Relaxed crystal structures

La4Pt3Te (P63/mmc), relaxed in r2SCAN+rVV10:
{"group": "P6_3/mmc", "cell": {"a": 4.283, "c": 28.983}, "sites": [["La", "4e", 0, 0, 0.173], ["La", "4f", "1/3", "2/3", 0.0574], ["Pt", "2a", 0, 0, 0], ["Pt", "4f", "1/3", "2/3", 0.6179], ["Te", "2c", "1/3", "2/3", 0.25]]}

La4Pt3Te (Cmcm), relaxed in r2SCAN+rVV10:
{"group": "Cmcm", "cell": {"a": 4.089, "b": 45.707, "c": 4.653}, "sites": [["La", "4c", 0, 0.468, 0.25], ["La", "4c", 0, 0.0851, 0.25], ["La", "4c", 0, 0.8534, 0.25], ["La", "4c", 0, 0.7056, 0.25], ["Pt", "4c", 0, 0.0212, 0.25], ["Pt", "4c", 0, 0.4035, 0.25], ["Pt", "4c", 0, 0.6413, 0.25], ["Te", "4c", 0, 0.7799, 0.25]]}

La4Pt3Te (Cmcm), relaxed in r2SCAN:
{"group": "Cmcm", "cell": {"a": 4.115, "b": 45.971, "c": 4.676}, "sites": [["La", "4c", 0, 0.4681, 0.25], ["La", "4c", 0, 0.0849, 0.25], ["La", "4c", 0, 0.8537, 0.25], ["La", "4c", 0, 0.7053, 0.25], ["Pt", "4c", 0, 0.0212, 0.25], ["Pt", "4c", 0, 0.4036, 0.25], ["Pt", "4c", 0, 0.6415, 0.25], ["Te", "4c", 0, 0.7802, 0.25]]}

ThNiSn (F-43m), relaxed in r2SCAN+rVV10:
{"group": "F-43m", "cell": {"a": 6.536}, "sites": [["Th", "4a", 0, 0, 0], ["Ni", "4c", 0.25, 0.25, 0.25], ["Sn", "4b", 0.5, 0.5, 0.5]]}
